Relaxed crystal structures

ZrNb2O5 (P63mc), relaxed in r2SCAN:
{"group": "P6_3mc", "cell": {"a": 3.621, "c": 15.15}, "sites": [["Zr", "2b", "1/3", "2/3", 0], ["Nb", "2b", "1/3", "2/3", 0.3028], ["Nb", "2b", "1/3", "2/3", 0.6945], ["O", "2a", 0, 0, 0.2504], ["O", "2a", 0, 0, 0.463], ["O", "2b", "1/3", "2/3", 0.1607], ["O", "2b", "1/3", "2/3", 0.5564], ["O", "2b", "1/3", "2/3", 0.8516]]}

ZrNb2O5 (P-1), relaxed in r2SCAN:
{"group": "P-1", "cell": {"a": 8.241, "b": 7.899, "c": 8.955, "alpha": 111.18, "beta": 101.98, "gamma": 121.26}, "sites": [["Nb", "2i", 0.3095, 0.1607, 0.1641], ["Nb", "2i", 0.0581, 0.3101, 0.1655], ["Nb", "2i", 0.9151, 0.8881, 0.1496], ["Nb", "2i", 0.5935, 0.2505, 0.5047], ["Zr", "2i", 0.7277, 0.408, 0.1302], ["Zr", "2i", 0.8394, 0.0617, 0.4703], ["O", "2i", 0.2655, 0.8544, 0.0015], ["O", "2i", 0.4133, 0.2694, 0.0007], ["O", "2i", 0.1538, 0.4299, 0.0008], ["O", "2i", 0.3796, 0.4725, 0.3311], ["O", "2i", 0.2437, 0.0595, 0.3449], ["O", "2i", 0.9557, 0.1839, 0.3228], ["O", "2i", 0.6461, 0.3188, 0.3247], ["O", "2i", 0.0859, 0.6205, 0.3393], ["O", "2i", 0.8393, 0.7733, 0.3319], ["O", "2i", 0.5223, 0.9171, 0.3638]]}

ZrNb2O5 (I-4m2), relaxed in r2SCAN:
{"group": "I-4m2", "cell": {"a": 4.091, "c": 37.481}, "sites": [["Nb", "4f", 0, 0.5, 0.0003], ["O", "2b", 0, 0, 0.5], ["Nb", "4e", 0, 0, 0.0561], ["O", "4f", 0, 0.5, 0.9429], ["O", "4f", 0, 0.5, 0.0555], ["Nb", "4f", 0, 0.5, 0.8865], ["O", "4e", 0, 0, 0.1134], ["O", "4e", 0, 0, 0.6225], ["Zr", "4e", 0, 0, 0.6804], ["O", "4f", 0, 0.5, 0.8316], ["O", "4f", 0, 0.5, 0.1932], ["Zr", "2c", 0, 0.5, 0.25], ["O", "4e", 0, 0, 0.7371]]}

ZrNb2O5 (C2/m), relaxed in r2SCAN:
{"group": "C2/m", "cell": {"a": 10.426, "b": 4.007, "c": 9.776, "beta": 89.79}, "sites": [["Nb", "4i", 0.1173, 0, 0.0361], ["Zr", "4i", 0.7621, 0, 0.267], ["Nb", "4i", 0.0375, 0, 0.3784], ["O", "4i", 0.6772, 0, 0.0573], ["O", "4i", 0.2144, 0, 0.2402], ["O", "4i", 0.5773, 0, 0.3467], ["O", "4i", 0.9467, 0, 0.167], ["O", "4i", 0.8532, 0, 0.4464]]}

ZrNb2O5 (I-4m2), relaxed in r2SCAN:
{"group": "I-4m2", "cell": {"a": 4.084, "c": 112.278}, "sites": [["Nb", "4f", 0, 0.5, 0], ["O", "2b", 0, 0, 0.5], ["Nb", "4e", 0, 0, 0.0187], ["O", "4f", 0, 0.5, 0.0189], ["O", "4f", 0, 0.5, 0.9809], ["Nb", "4f", 0, 0.5, 0.0383], ["Nb", "4f", 0, 0.5, 0.9614], ["O", "4e", 0, 0, 0.5372], ["Nb", "4e", 0, 0, 0.0563], ["O", "4f", 0, 0.5, 0.9426], ["O", "4f", 0, 0.5, 0.0564], ["Nb", "4f", 0, 0.5, 0.9226], ["O", "4e", 0, 0, 0.0757], ["O", "4e", 0, 0, 0.5771], ["Nb", "4e", 0, 0, 0.5961], ["O", "4f", 0, 0.5, 0.9043], ["O", "4f", 0, 0.5, 0.0963], ["Nb", "4f", 0, 0.5, 0.1154], ["O", "4e", 0, 0, 0.6152], ["O", "4e", 0, 0, 0.1157], ["Nb", "4e", 0, 0, 0.1341], ["O", "4f", 0, 0.5, 0.1343], ["O", "4f", 0, 0.5, 0.8627], ["Zr", "4f", 0, 0.5, 0.8432], ["O", "4e", 0, 0, 0.1527], ["O", "4e", 0, 0, 0.6611], ["Zr", "4e", 0, 0, 0.68], ["O", "4f", 0, 0.5, 0.8243], ["O", "4f", 0, 0.5, 0.1843], ["Zr", "4f", 0, 0.5, 0.2034], ["O", "4e", 0, 0, 0.6991], ["O", "4e", 0, 0, 0.2077], ["Zr", "4e", 0, 0, 0.2267], ["O", "4f", 0, 0.5, 0.2224], ["O", "4f", 0, 0.5, 0.769], ["Zr", "2d", 0, 0.5, 0.75], ["O", "4e", 0, 0, 0.2457]]}

ZrNb2O5 (R-3), relaxed in r2SCAN:
{"group": "R-3", "cell": {"a": 8.063, "c": 57.985}, "sites": [["Nb", "18f", 0.789, 0.9775, 0.0197], ["Nb", "18f", 0.5438, 0.6816, 0.0652], ["Nb", "18f", 0.1103, 0.6386, 0.104], ["Nb", "6c", "2/3", "1/3", 0.1041], ["Zr", "6c", "1/3", "2/3", 0.0152], ["Zr", "6c", 0, 0, 0.0695], ["Zr", "18f", 0.25, 0.026, 0.145], ["O", "18f", 0.5848, 0.7512, -0.0005], ["O", "18f", 0.8151, 0.791, 0.0434], ["O", "18f", 0.5186, 0.8723, 0.0415], ["O", "18f", 0.9069, 0.4174, 0.0839], ["O", "18f", 0.747, 0.9127, 0.0845], ["O", "18f", 0.1431, 0.4516, 0.1248], ["O", "18f", 0.8331, 0.5687, 0.1214], ["O", "6c", 0, 0, 0.1297], ["O", "18f", 0.2128, 0.2379, 0.163]]}

ZrNb2O5 (P-1), relaxed in r2SCAN:
{"group": "P-1", "cell": {"a": 8.111, "b": 8.11, "c": 19.76, "alpha": 90.29, "beta": 77.95, "gamma": 120.21}, "sites": [["Nb", "2i", 0.7498, 0.9584, 0.0592], ["Nb", "2i", 0.9821, 0.7925, 0.0593], ["Nb", "2i", 0.149, 0.1916, 0.0591], ["Nb", "2i", 0.4105, 0.6203, 0.1961], ["Nb", "2i", 0.1841, 0.7948, 0.1966], ["Nb", "2i", 0.0087, 0.3934, 0.1961], ["Nb", "2i", 0.9002, 0.5399, 0.3145], ["Nb", "2i", 0.1462, 0.3734, 0.3134], ["Nb", "2i", 0.3176, 0.7855, 0.3142], ["Zr", "2i", 0.4615, 0.2361, 0.3091], ["Zr", "2i", 0.3028, 0.6528, 0.0448], ["Zr", "2i", 0.8589, 0.9317, 0.2099], ["Nb", "2i", 0.9694, 0.9023, 0.432], ["Zr", "2i", 0.6687, 0.078, 0.4315], ["Zr", "2i", 0.4864, 0.5987, 0.4359], ["O", "2i", 0.5864, 0.7536, -0.0019], ["O", "2i", 0.2477, 0.8332, -0.0019], ["O", "2i", 0.1696, 0.4153, -0.002], ["O", "2i", 0.7273, 0.7499, 0.131], ["O", "2i", 0.1193, 0.9808, 0.131], ["O", "2i", 0.8894, 0.1417, 0.1309], ["O", "2i", 0.4342, 0.8321, 0.1241], ["O", "2i", 0.0443, 0.6053, 0.1241], ["O", "2i", 0.2702, 0.4424, 0.1242], ["O", "2i", 0.7456, 0.3427, 0.2518], ["O", "2i", 0.4041, 0.4084, 0.2521], ["O", "2i", 0.3374, 0.0028, 0.2525], ["O", "2i", 0.5748, 0.8297, 0.2547], ["O", "2i", 0.9173, 0.7522, 0.2545], ["O", "2i", 0.9909, 0.1706, 0.2553], ["O", "2i", 0.891, 0.3343, 0.3778], ["O", "2i", 0.2962, 0.5724, 0.3768], ["O", "2i", 0.0514, 0.7443, 0.3791], ["O", "2i", 0.5989, 0.4637, 0.3662], ["O", "2i", 0.1606, 0.1329, 0.3696], ["O", "2i", 0.4913, 0.0359, 0.3662], ["O", "2i", 0.7529, 0.8786, 0.3919], ["O", "2i", 0.8896, 0.0688, 0.4956], ["O", "2i", 0.4409, 0.8131, 0.4905], ["O", "2i", 0.7004, 0.6342, 0.4915]]}

ZrNb2O5 (P-1), relaxed in r2SCAN:
{"group": "P-1", "cell": {"a": 7.948, "b": 7.978, "c": 8.106, "alpha": 97.82, "beta": 66.27, "gamma": 119.63}, "sites": [["Nb", "2i", 0.1336, 0.0067, 0.1635], ["Nb", "2i", 0.9079, 0.179, 0.144], ["Nb", "2i", 0.7362, 0.7701, 0.1504], ["Nb", "2i", 0.3131, 0.8958, 0.4684], ["Zr", "2i", 0.6032, 0.3258, 0.1456], ["Zr", "2i", 0.8228, 0.5716, 0.5056], ["O", "2i", 0.4103, 0.2473, 0.0126], ["O", "2i", 0.7481, 0.1649, -0.0047], ["O", "2i", 0.8343, 0.5791, -0.0012], ["O", "2i", 0.0182, 0.1905, 0.3488], ["O", "2i", 0.6109, 0.9354, 0.3179], ["O", "2i", 0.8734, 0.764, 0.3235], ["O", "2i", 0.3316, 0.0696, 0.3231], ["O", "2i", 0.7381, 0.3327, 0.3376], ["O", "2i", 0.4652, 0.4919, 0.3094], ["O", "2i", 0.1627, 0.6432, 0.3814]]}

ZrNb2O5 (P-1), no spin, relaxed in r2SCAN:
{"group": "P-1", "cell": {"a": 8.031, "b": 7.987, "c": 7.988, "alpha": 99.04, "beta": 64.78, "gamma": 119.02}, "sites": [["Nb", "2i", 0.135, 0.0134, 0.1582], ["Nb", "2i", 0.9144, 0.1871, 0.1444], ["Nb", "2i", 0.7394, 0.7797, 0.1613], ["Zr", "2i", 0.3052, 0.873, 0.4368], ["Zr", "2i", 0.5957, 0.3211, 0.138], ["Nb", "2i", 0.8258, 0.5745, 0.4977], ["O", "2i", 0.4187, 0.245, -0.0057], ["O", "2i", 0.7496, 0.1691, -0.0011], ["O", "2i", 0.8277, 0.5793, 0.009], ["O", "2i", 0.0181, 0.2016, 0.356], ["O", "2i", 0.623, 0.9601, 0.3396], ["O", "2i", 0.8796, 0.7653, 0.3345], ["O", "2i", 0.3297, 0.0746, 0.3069], ["O", "2i", 0.7427, 0.3468, 0.3484], ["O", "2i", 0.4494, 0.4943, 0.3235], ["O", "2i", 0.1434, 0.6154, 0.3637]]}

ZrNb2O5 (P-1), relaxed in r2SCAN:
{"group": "P-1", "cell": {"a": 7.975, "b": 7.964, "c": 15.184, "alpha": 81.89, "beta": 85.67, "gamma": 119.81}, "sites": [["Nb", "2i", 0.0431, 0.0521, 0.3294], ["Nb", "2i", 0.8124, 0.2301, 0.3238], ["Nb", "2i", 0.6454, 0.8191, 0.3255], ["Nb", "2i", 0.3057, 0.9022, 0.4832], ["Nb", "2i", 0.9166, 0.9219, 0.1701], ["Nb", "2i", 0.0884, 0.3213, 0.1788], ["Nb", "2i", 0.6753, 0.0809, 0.1726], ["Nb", "2i", 0.8883, 0.5871, 0.0165], ["Zr", "2i", 0.5109, 0.3804, 0.323], ["Zr", "2i", 0.8249, 0.5711, 0.5035], ["Zr", "2i", 0.2306, 0.7767, 0.177], ["Zr", "2i", 0.572, 0.7465, 0.9982], ["O", "2i", 0.9778, 0.211, 0.4244], ["O", "2i", 0.5624, 0.9594, 0.41], ["O", "2i", 0.8284, 0.7886, 0.4105], ["O", "2i", 0.2842, 0.0947, 0.4098], ["O", "2i", 0.694, 0.3571, 0.4191], ["O", "2i", 0.415, 0.5197, 0.4053], ["O", "2i", 0.1309, 0.6598, 0.4408], ["O", "2i", 0.2802, 0.3182, 0.2553], ["O", "2i", 0.4441, 0.8168, 0.2488], ["O", "2i", 0.6094, 0.2359, 0.2509], ["O", "2i", 0.1145, 0.9069, 0.2469], ["O", "2i", 0.7009, 0.6539, 0.2476], ["O", "2i", 0.0298, 0.4915, 0.2502], ["O", "2i", 0.1508, 0.1949, 0.0766], ["O", "2i", 0.8877, 0.3495, 0.0905], ["O", "2i", 0.7197, 0.9154, 0.0876], ["O", "2i", 0.0192, 0.7629, 0.0894], ["O", "2i", 0.2898, 0.6181, 0.0817], ["O", "2i", 0.4395, 0.0524, 0.0937], ["O", "2i", 0.6108, 0.4967, 0.0593]]}

ZrNb2O5 (R-3), relaxed in r2SCAN+rVV10:
{"group": "R-3", "cell": {"a": 8.046, "c": 57.759}, "sites": [["Nb", "18f", 0.7883, 0.9764, 0.0197], ["Nb", "18f", 0.5443, 0.6821, 0.0652], ["Nb", "18f", 0.1099, 0.638, 0.1041], ["Nb", "6c", "2/3", "1/3", 0.1039], ["Zr", "6c", "1/3", "2/3", 0.015], ["Zr", "6c", 0, 0, 0.0697], ["Zr", "18f", 0.2502, 0.0268, 0.145], ["O", "18f", 0.5846, 0.7487, -0.0006], ["O", "18f", 0.8152, 0.7898, 0.0435], ["O", "18f", 0.5188, 0.8732, 0.0414], ["O", "18f", 0.9062, 0.4156, 0.0838], ["O", "18f", 0.7471, 0.914, 0.0846], ["O", "18f", 0.1441, 0.4522, 0.125], ["O", "18f", 0.8338, 0.5689, 0.1214], ["O", "6c", 0, 0, 0.1294], ["O", "18f", 0.2117, 0.2374, 0.1631]]}

ZrNb2O5 (P-1), relaxed in r2SCAN+rVV10:
{"group": "P-1", "cell": {"a": 7.933, "b": 7.96, "c": 8.067, "alpha": 97.85, "beta": 66.26, "gamma": 119.62}, "sites": [["Nb", "2i", 0.1341, 0.0082, 0.1643], ["Nb", "2i", 0.9065, 0.1784, 0.1442], ["Nb", "2i", 0.7366, 0.7695, 0.151], ["Nb", "2i", 0.3125, 0.8949, 0.4682], ["Zr", "2i", 0.6036, 0.3254, 0.1447], ["Zr", "2i", 0.822, 0.571, 0.5061], ["O", "2i", 0.411, 0.2498, 0.0118], ["O", "2i", 0.7462, 0.1628, -0.0059], ["O", "2i", 0.8366, 0.5788, -0.0017], ["O", "2i", 0.0188, 0.1915, 0.349], ["O", "2i", 0.61, 0.9348, 0.3176], ["O", "2i", 0.874, 0.7652, 0.3246], ["O", "2i", 0.3311, 0.071, 0.3241], ["O", "2i", 0.7377, 0.3319, 0.3385], ["O", "2i", 0.4669, 0.4927, 0.3099], ["O", "2i", 0.1627, 0.6427, 0.3789]]}

ZrNb2O5 (P21/c), relaxed in r2SCAN:
{"group": "P2_1/c", "cell": {"a": 26.691, "b": 5.248, "c": 5.178, "beta": 93.16}, "sites": [["Zr", "4e", 0.0527, 0.0409, 0.1829], ["Zr", "4e", 0.1382, 0.5442, 0.2212], ["Nb", "4e", 0.2426, 0.0355, 0.0881], ["Nb", "4e", 0.2944, 0.0426, 0.672], ["Nb", "4e", 0.3957, 0.5419, 0.704], ["Nb", "4e", 0.4479, 0.5405, 0.1522], ["O", "4e", 0.0154, 0.1435, 0.8154], ["O", "4e", 0.085, 0.7411, 0.9401], ["O", "4e", 0.1056, 0.2378, 0.462], ["O", "4e", 0.172, 0.6274, 0.5996], ["O", "4e", 0.2108, 0.1204, 0.7077], ["O", "4e", 0.2679, 0.7006, 0.8825], ["O", "4e", 0.3251, 0.1086, 0.0561], ["O", "4e", 0.3656, 0.6083, 0.0706], ["O", "4e", 0.4233, 0.1999, 0.9305], ["O", "4e", 0.4779, 0.6155, 0.7914]]}

Nb2O3 (Pbcn), no spin, relaxed in r2SCAN:
{"group": "Pbcn", "cell": {"a": 8.22, "b": 5.23, "c": 5.133}, "sites": [["Nb", "8d", 0.0853, 0.2918, 0.4683], ["O", "8d", 0.1826, 0.3572, 0.0928], ["O", "4c", 0, 0.9504, 0.25]]}

ZrNb2O5 (P21/c), relaxed in r2SCAN+rVV10:
{"group": "P2_1/c", "cell": {"a": 26.612, "b": 5.241, "c": 5.156, "beta": 93.07}, "sites": [["Zr", "4e", 0.0526, 0.0403, 0.1845], ["Zr", "4e", 0.138, 0.5435, 0.2228], ["Nb", "4e", 0.2423, 0.0355, 0.0905], ["Nb", "4e", 0.2943, 0.0425, 0.6735], ["Nb", "4e", 0.3957, 0.5418, 0.7047], ["Nb", "4e", 0.448, 0.5403, 0.1529], ["O", "4e", 0.0159, 0.1383, 0.8109], ["O", "4e", 0.0848, 0.7406, 0.943], ["O", "4e", 0.1057, 0.2377, 0.4626], ["O", "4e", 0.1716, 0.6252, 0.6045], ["O", "4e", 0.2107, 0.1191, 0.7078], ["O", "4e", 0.2678, 0.7011, 0.8843], ["O", "4e", 0.325, 0.1081, 0.058], ["O", "4e", 0.3654, 0.6079, 0.0723], ["O", "4e", 0.4233, 0.2005, 0.9311], ["O", "4e", 0.478, 0.6149, 0.7899]]}
